Relaxed point defects in LiPd6Pb (P63/mmc)

Each is one defect in a periodic cell, named by the atoms that it adds and removes. Nearby atoms may have rearranged, and its site needn't be the most stable one. Unless it was free, the lattice is the bulk crystal's, which may come from another functional.

One interstitial C atom (CLi2Pb2Pd12), relaxed in r2SCAN with the lattice free:
17
Lattice="2.8381 4.9157 0 2.8381 -4.9157 0 0 0.0001 -9.3818" pbc="T T T"
Pd 2.838 0.004 -9.245
Pd 1.433 2.437 -9.245
Pd 4.243 2.437 -9.245
Li 2.838 4.903 -9.246
Pb 2.838 -1.651 -6.852
Pd 1.411 0.802 -6.949
Pd 4.265 0.802 -6.949
Pd 2.838 3.274 -6.949
Li 2.838 4.903 -4.661
Pd 2.838 -0.008 -4.613
Pd 1.423 2.443 -4.613
Pd 4.253 2.443 -4.613
Pb 2.838 1.626 -2.351
Pd 2.838 -3.298 -2.27
Pd 1.412 -0.827 -2.27
Pd 4.265 -0.827 -2.27
C 2.838 -1.651 -1.043
